Relaxed structures from a DFT study of the aqueous equilibrium [Cu(HO2)(H2O)4]⁺ ⇌ [Cu(HO2)(OH)(H2O)3] + H⁺; ligand, in any protonation state: peroxide

They can include metastable forms and fragments. Learned potentials proposed many of the starting structures.

A dissolved species (1 Cu, 9 H and 6 O atoms, charge +1, doublet), relaxed in B3LYP-D4 in a continuum of water:
16
pbc="F F F"
Cu 0.301 0.434 0.055
O -0.244 1.029 -1.678
O -1.665 1.22 -1.773
O -0.172 -1.771 -0.199
O -1.455 1.1 0.885
O 1.052 0.119 1.926
O 2.241 0.453 -0.646
H -0.664 -1.943 -1.018
H 1.765 -0.539 1.974
H 2.3 0.439 -1.616
H -1.983 0.385 -2.162
H -2 1.217 0.075
H -1.919 0.448 1.435
H 0.393 -0.167 2.58
H 2.783 -0.295 -0.344
H -0.734 -2.13 0.506

A dissolved species (1 Cu, 11 H and 7 O atoms, charge +1, doublet), relaxed in B3LYP-D4 in a continuum of water:
19
pbc="F F F"
Cu -0.134 -0.131 0.201
O -0.163 0.686 1.933
O -0.117 2.121 1.848
O 0.623 -1.872 1.133
O -0.949 1.61 -0.656
O 2.047 0.615 -0.294
O -2.287 -1.045 0.429
O -0.074 -1.117 -1.601
H 2.616 -0.104 -0.609
H -0.924 -1.105 -2.071
H -0.468 1.923 -1.439
H -2.337 -1.978 0.17
H 1.251 -1.664 1.845
H 0.836 2.323 1.89
H 1.109 -2.449 0.522
H -0.734 2.242 0.065
H -2.935 -0.6 -0.14
H 0.57 -0.728 -2.216
H 2.067 1.272 -1.008

A dissolved species (1 Cu, 7 H and 5 O atoms, charge +1, doublet), relaxed in B3LYP-D4 in a continuum of water:
13
pbc="F F F"
Cu -0.144 0.158 -0.07
O -1.171 -1.157 0.84
O -0.461 -1.808 1.902
O 0.815 1.634 -1.048
O 1.314 0.069 1.295
O -1.612 0.267 -1.446
H 1.058 -0.716 1.831
H -1.883 1.168 -1.694
H 1.764 1.72 -0.855
H -0.198 -2.66 1.508
H -2.43 -0.201 -1.202
H 0.738 1.621 -2.017
H 2.21 -0.095 0.955

A dissolved species (1 Cu, 11 H and 7 O atoms, charge +1, doublet), relaxed in B3LYP-D4 in a continuum of water:
19
pbc="F F F"
Cu -0.155 -0.041 0.157
O -0.04 0.721 1.911
O 0.083 2.153 1.871
O 0.515 -1.86 1.01
O -0.904 1.78 -0.605
O 2.026 0.605 -0.428
O -2.359 -0.794 0.455
O -0.266 -0.901 -1.705
H 2.623 -0.158 -0.475
H 0.578 -1.274 -2.011
H -0.438 2.089 -1.398
H -2.436 -1.76 0.407
H 1.14 -1.707 1.738
H 1.046 2.3 1.853
H 0.989 -2.431 0.383
H -0.618 2.371 0.125
H -2.96 -0.467 -0.233
H -0.903 -1.634 -1.746
H 2.078 1.008 -1.31

A dissolved species (1 Cu, 9 H and 6 O atoms, charge +1, doublet), relaxed in B3LYP-D4 in a continuum of water:
16
pbc="F F F"
Cu 0.243 0.273 0.232
O 1.8 -0.584 -0.47
O 1.907 -1.955 -0.052
O 0.759 1.95 -0.859
O -1.179 1.406 1.154
O -1.239 -0.668 -1.194
O 0.104 -1.121 1.74
H 1.507 -2.453 -0.788
H 0.873 2.754 -0.324
H 1.592 1.847 -1.35
H -1.657 2.018 0.569
H -1.867 0.895 1.613
H -1.948 -0.069 -1.477
H -0.805 -0.944 -2.017
H -0.776 -1.522 1.842
H 0.686 -1.826 1.379

A dissolved species (1 Cu, 11 H and 7 O atoms, charge +1, doublet), relaxed in B3LYP-D4 in a continuum of water:
19
pbc="F F F"
Cu -0.049 -0.102 -0.146
O -0.082 0.887 2.216
O 0.556 2.16 1.969
O 1.773 -0.973 0.382
O 0.857 1.53 -0.507
O -0.155 -0.864 -2.31
O -1.966 0.695 -0.345
O -0.914 -1.83 0.457
H 0.609 0.387 2.687
H 0.747 2.065 0.969
H 1.955 -1.815 -0.068
H 2.505 -0.385 0.133
H 0.302 2.098 -1.062
H 0.592 -0.545 -2.842
H -0.11 -1.831 -2.377
H -2.077 1.496 0.194
H -2.154 0.976 -1.257
H -0.526 -2.215 1.261
H -1.863 -1.732 0.645

A dissolved species with 12 outer waters (1 Cu, 35 H and 19 O atoms, charge +1, doublet), relaxed in B3LYP-D4 in a continuum of water:
55
pbc="F F F"
Cu -0.055 0.85 -0.317
O -0.547 1.389 1.5
O -0.331 2.787 1.765
O 0.653 -0.939 0.361
O -0.629 2.74 -0.886
O 2.341 1.701 -0.193
O -2.336 -0.098 -0.639
O 0.382 0.474 -2.267
H 2.867 0.894 -0.372
H 1.053 -0.229 -2.474
H 0.057 3.111 -1.487
H -2.471 -1.004 -0.272
H 0.514 -1.005 1.341
H 0.628 2.801 2.063
H 0.252 -1.774 -0.04
H -0.535 3.203 -0.023
H -2.867 0.467 -0.049
H -0.435 0.22 -2.767
H 2.376 2.242 -1.003
O -2.553 -1.46 3.03
H -3.11 -1.732 3.775
H -2.879 -0.564 2.757
O -3.135 0.962 1.905
H -2.174 1.213 1.787
H -3.553 1.708 2.36
O -0.357 -3.158 -0.597
H -1.275 -3.082 -0.251
H -0.425 -3.06 -1.578
O 0.143 -0.642 3.017
H -0.722 -1.059 3.219
H -0.107 0.24 2.625
O -0.315 -2.726 -3.317
H 0.578 -2.327 -3.273
H -0.922 -1.963 -3.413
O 2.42 0.46 4.114
H 1.634 -0.064 3.838
H 3.18 -0.121 3.956
O -2.781 -2.564 0.546
H -3.646 -2.977 0.404
H -2.757 -2.287 1.496
O 1.511 2.991 -2.593
H 1.19 2.097 -2.84
H 1.69 3.461 -3.421
O 2.186 -1.434 -2.908
H 2.729 -1.377 -2.083
H 2.768 -1.158 -3.632
O 3.245 -0.94 -0.464
H 2.367 -1.063 -0.025
H 3.889 -1.438 0.061
O 2.25 2.64 2.382
H 2.362 1.864 2.981
H 2.441 2.303 1.476
O -1.953 -0.408 -3.28
H -2.504 0.076 -3.914
H -2.333 -0.243 -2.382

A dissolved species with 12 outer waters (1 Cu, 33 H and 18 O atoms, charge +1, doublet), relaxed in B3LYP-D4 in a continuum of water:
52
pbc="F F F"
Cu -0.412 0.964 0.755
O -1.102 1.71 -0.911
O -2.496 2.079 -0.857
O -1.013 -1.295 0.462
O -2.107 1.556 1.707
O 0.408 0.374 2.506
O 1.432 1.016 -0.03
H -1.181 -1.592 -0.461
H 0.802 -0.525 2.354
H 1.546 1.035 -1.021
H -2.973 1.216 -1.034
H -2.592 1.943 0.941
H -2.613 0.741 1.955
H -0.268 0.229 3.222
H 2.086 0.343 0.282
H -0.226 -1.778 0.801
O 3.845 -0.895 -2.223
H 3.616 -1.708 -2.698
H 3.159 -0.233 -2.49
O -0.687 0.433 -3.195
H -0.891 0.946 -2.359
H -1.167 0.88 -3.909
O 1.275 -2.069 1.744
H 2.102 -1.818 1.273
H 1.497 -2.81 2.356
O 2.127 3.688 -3.079
H 2.942 4.073 -2.721
H 1.423 3.904 -2.414
O 3.349 -0.887 0.434
H 3.603 -0.97 -0.524
H 4.156 -0.635 0.908
O 1.93 0.996 -2.672
H 2.079 1.95 -2.892
H 1.044 0.771 -3.042
O -3.807 -0.243 -1.157
H -3.963 -0.53 -0.244
H -3.162 -0.896 -1.518
O 1.894 -4.137 3.462
H 1.364 -4.935 3.303
H 1.73 -3.919 4.393
O -1.751 -1.798 -2.123
H -1.769 -2.604 -2.66
H -1.332 -1.088 -2.674
O 0.078 4.101 -1.326
H -0.343 3.217 -1.147
H 0.363 4.423 -0.457
O -3.009 -0.942 2.241
H -3.864 -1.36 2.064
H -2.374 -1.262 1.55
O -1.464 -0.177 4.386
H -1.169 -0.894 4.967
H -2.113 -0.588 3.772

A dissolved species (1 Cu, 6 H and 5 O atoms, doublet), relaxed in B3LYP-D4 in a continuum of water:
12
pbc="F F F"
Cu -0.25 0.333 0.291
O -1.117 -1.353 0.701
O -0.318 -2.507 0.328
O -1.773 1.338 0.778
O 0.75 2.093 -0.107
O 1.461 -0.647 -0.156
H -0.741 -2.814 -0.494
H -2.498 0.734 0.996
H 0.145 2.825 -0.311
H 1.387 2.064 -0.841
H 1.134 -1.579 -0.14
H 1.819 -0.486 -1.045

A dissolved species (1 Cu, 8 H and 6 O atoms, doublet), relaxed in B3LYP-D4 in a continuum of water:
15
pbc="F F F"
Cu 0.002 0.604 0.009
O 2.198 -1.103 -0.567
O 1.696 -0.21 0.467
O -1.536 1.667 -0.33
O 0.18 1.561 1.875
O -1.206 -1.287 0.834
O 0.181 -0.117 -1.937
H 2.994 -0.642 -0.885
H -1.842 1.518 -1.236
H 0.46 0.966 2.589
H -0.681 1.914 2.155
H -2.069 -1.355 0.396
H -0.751 -2.113 0.606
H 0.943 -0.725 -1.777
H -0.568 -0.677 -2.199

A dissolved species (1 Cu, 2 H and 3 O atoms, doublet), relaxed in B3LYP-D4 in a continuum of water:
6
pbc="F F F"
Cu -0.168 -0.347 -0.01
O -1.124 -1.944 0.215
O -1.962 -1.974 1.244
O 0.8 1.296 -0.245
H 1.76 1.243 -0.093
H 0.694 1.726 -1.112

A dissolved species (1 Cu, 6 H and 5 O atoms, doublet), relaxed in B3LYP-D4 in a continuum of water:
12
pbc="F F F"
Cu 0.318 0.025 0.333
O -1.307 0.966 -0.069
O -2.33 0.126 -0.664
O 1.075 1.892 0.789
O -0.612 -1.752 -0.047
O 1.989 -0.723 0.777
H 2.046 1.902 0.757
H -1.446 -1.413 -0.457
H 1.95 -1.689 0.716
H -2.295 0.369 -1.607
H 0.781 2.596 0.187
H -0.168 -2.299 -0.715

A dissolved species (1 Cu, 8 H and 6 O atoms, doublet), relaxed in B3LYP-D4 in a continuum of water:
15
pbc="F F F"
Cu -0.514 0.287 0.087
O -1.072 -1.332 1.035
O 0.007 -1.925 1.813
O -2.287 0.646 -0.513
O 1.322 0.195 0.993
O 0.112 2.089 -0.77
O 0.412 -0.825 -1.869
H -0.264 -1.75 2.731
H -2.873 -0.069 -0.227
H 1.221 -0.684 1.433
H 2.058 0.105 0.366
H 0.579 2.675 -0.151
H -0.653 2.601 -1.081
H 0.79 -1.68 -1.608
H 1.161 -0.333 -2.24

A dissolved species (1 Cu, 8 H and 6 O atoms, doublet), relaxed in B3LYP-D4 in a continuum of water:
15
pbc="F F F"
Cu -0.184 0.573 0.149
O -1.628 -1.435 -1.227
O -1.678 -0.642 -0.011
O 0.131 0.405 -1.918
O 1.051 1.994 0.408
O 1.308 -1.19 0.697
O -0.865 0.878 2.12
H 1.044 0.166 -2.142
H 1.514 2.181 -0.421
H 2.218 -0.853 0.689
H -0.758 1.806 2.385
H -1.234 -2.275 -0.932
H -1.807 0.678 2.247
H 1.299 -1.878 0.013
H -0.41 -0.409 -2.057

A dissolved species (1 Cu, 6 H and 5 O atoms, doublet), relaxed in B3LYP-D4 in a continuum of water:
12
pbc="F F F"
Cu 0.58 -0.168 0.142
O 1.011 -2.086 -1.856
O 1.584 -1.57 -0.764
O 0.625 1.879 0.458
O -0.721 -0.589 1.827
O -1.111 -0.508 -1.594
H 0.249 2.144 1.314
H 1.505 2.289 0.43
H -1.656 -0.485 1.587
H -0.59 0.018 2.573
H -1.064 0.228 -2.222
H -0.412 -1.152 -1.896

A dissolved species (1 Cu, 8 H and 6 O atoms, doublet), relaxed in B3LYP-D4 in a continuum of water:
15
pbc="F F F"
Cu -0.137 0.234 -0.36
O 1.292 -2.101 0.413
O 0.033 -1.687 -0.186
O -1.266 0.391 1.715
O -0.349 2.056 -0.854
O 1.742 0.49 0.519
O -1.889 -0.214 -1.446
H 1.775 -2.488 -0.338
H -1.01 1.199 2.187
H -0.974 -0.331 2.294
H 0.323 2.594 -0.413
H 1.962 -0.469 0.616
H 2.4 0.861 -0.089
H -1.816 -1.025 -1.976
H -2.086 0.493 -2.082

A dissolved species with 12 outer waters (1 Cu, 32 H and 18 O atoms, doublet), relaxed in B3LYP-D4 in a continuum of water:
51
pbc="F F F"
Cu 0.687 0.322 -0.065
O 0.546 -1.34 0.984
O 1.391 -1.36 2.159
O -1.039 0.048 -0.882
O 2.319 0.846 1.035
O 0.765 2.208 -0.913
O 2.158 -0.544 -1.818
H 0.821 -0.901 2.833
H -1.332 -0.877 -0.907
H 2.42 0.043 1.596
H 3.123 0.919 0.45
H 0.283 2.811 -0.288
H 0.223 2.187 -1.733
H 1.673 -0.546 -2.676
H 2.142 -1.486 -1.523
O -0.582 3.534 1.026
H -0.047 3.216 1.805
H -0.646 4.497 1.111
O -2.729 0.016 2.745
H -2.738 0.664 1.981
H -3.509 0.215 3.284
O 1.636 -3.068 -0.814
H 0.921 -3.156 -1.488
H 1.221 -2.534 -0.089
O -2.495 -2.642 -1.012
H -2.348 -2.561 -0.031
H -3.319 -2.168 -1.198
O -0.864 1.422 -3.033
H -1.705 1.8 -3.329
H -1.073 0.828 -2.231
O -1.84 -2.38 1.595
H -2.301 -1.625 2.02
H -0.935 -2.012 1.4
O 4.194 0.943 -0.86
H 3.577 0.364 -1.373
H 4.996 0.416 -0.728
O -2.591 1.608 0.612
H -2.048 1 0.028
H -1.986 2.358 0.795
O -0.233 0.088 3.795
H -0.256 -0.119 4.741
H -1.176 0.058 3.485
O 0.52 -0.666 -4.036
H -0.033 0.138 -3.867
H 0.794 -0.622 -4.964
O -0.364 -3.039 -2.755
H -1.146 -2.83 -2.197
H -0.14 -2.208 -3.225
O 0.97 2.441 2.933
H 1.595 2.031 2.301
H 0.502 1.664 3.319

A dissolved species with 12 outer waters (1 Cu, 30 H and 17 O atoms, doublet), relaxed in B3LYP-D4 in a continuum of water:
48
pbc="F F F"
Cu 0.865 0.994 -0.465
O -1.022 1.408 -0.693
O -1.803 0.287 -1.172
O 1.077 2.781 0.437
O 0.588 -0.792 -1.321
O 2.743 0.698 -0.226
H 1.989 3.13 0.282
H -0.388 -0.779 -1.446
H 3.045 -0.049 -0.763
H -2.275 0.656 -1.974
H 0.432 3.514 0.232
H 0.788 -1.543 -0.681
O 0.388 -5.283 -0.29
H -0.459 -5.308 0.224
H 0.123 -5.37 -1.218
O 3.23 -2.57 2.017
H 3.301 -1.59 2.165
H 4.058 -2.82 1.578
O 1.031 -2.709 0.412
H 1.859 -2.697 0.956
H 0.893 -3.642 0.112
O -1.201 3.393 -2.523
H -0.413 3.424 -3.087
H -1.038 2.649 -1.883
O -1.24 -2.572 2.021
H -0.43 -2.514 1.464
H -1.878 -1.925 1.639
O -0.758 4.705 -0.032
H -0.939 4.504 -0.974
H -1.458 4.201 0.446
O 3.201 0.124 2.311
H 4.042 0.539 2.553
H 3.045 0.374 1.35
O -1.836 -5.139 1.321
H -1.713 -4.192 1.596
H -2.677 -5.156 0.84
O 3.716 3.143 -0.179
H 4.305 3.241 0.584
H 3.535 2.161 -0.251
O -2.966 1.401 -3.329
H -2.477 2.251 -3.24
H -3.899 1.628 -3.196
O -2.412 2.804 1.137
H -1.95 2.205 0.492
H -3.342 2.798 0.868
O -3.089 -0.767 1.007
H -3.886 -1.228 0.705
H -2.702 -0.369 0.191

A dissolved species with 12 outer waters (1 Cu, 34 H and 19 O atoms, doublet), relaxed in B3LYP-D4 in a continuum of water:
54
pbc="F F F"
Cu 0.741 -0.454 0.078
O 1.562 1.302 -0.271
O 1.511 2.216 0.847
O 0.329 -2.317 0.377
O -1.396 0.413 -0.143
O 4.185 -1.917 0.747
O 0.854 -0.054 2.088
O 0.997 -0.857 -1.94
H 0.604 2.62 0.76
H 0.296 -2.486 1.33
H -1.609 0.616 -1.083
H -2.147 -0.108 0.224
H 4.167 -1.053 0.269
H 3.605 -2.521 0.223
H 1.592 -0.593 2.507
H 1.167 0.879 2.048
H 0.166 -1.258 -2.307
H 1.093 -0.013 -2.434
O 0.932 1.804 -2.764
H 1.201 1.861 -1.805
H 1.572 2.324 -3.272
O -2.22 2.647 3.214
H -3.166 2.858 3.184
H -1.881 2.858 2.31
O 2.861 -1.472 3.051
H 2.582 -2.331 3.402
H 3.372 -1.679 2.218
O -3.266 -1.051 1.247
H -4.154 -0.673 1.323
H -2.767 -0.745 2.053
O -1.728 1.057 -2.826
H -1.723 0.093 -3.018
H -0.795 1.344 -2.944
O -1.092 2.913 0.724
H -1.249 1.959 0.487
H -1.495 3.382 -0.041
O 4.131 0.564 -0.473
H 4.328 0.529 -1.421
H 3.185 0.875 -0.416
O -1.716 -0.099 3.257
H -1.927 0.864 3.29
H -0.811 -0.133 2.877
O -2.062 -2.9 -0.569
H -1.145 -2.72 -0.194
H -2.64 -2.345 -0.008
O -1.409 -1.714 -2.878
H -1.477 -2.346 -3.609
H -1.759 -2.182 -2.067
O 2.431 -3.616 -0.548
H 1.602 -3.145 -0.222
H 2.43 -3.488 -1.508
O -2.312 3.655 -1.685
H -2.295 2.758 -2.074
H -3.253 3.878 -1.616
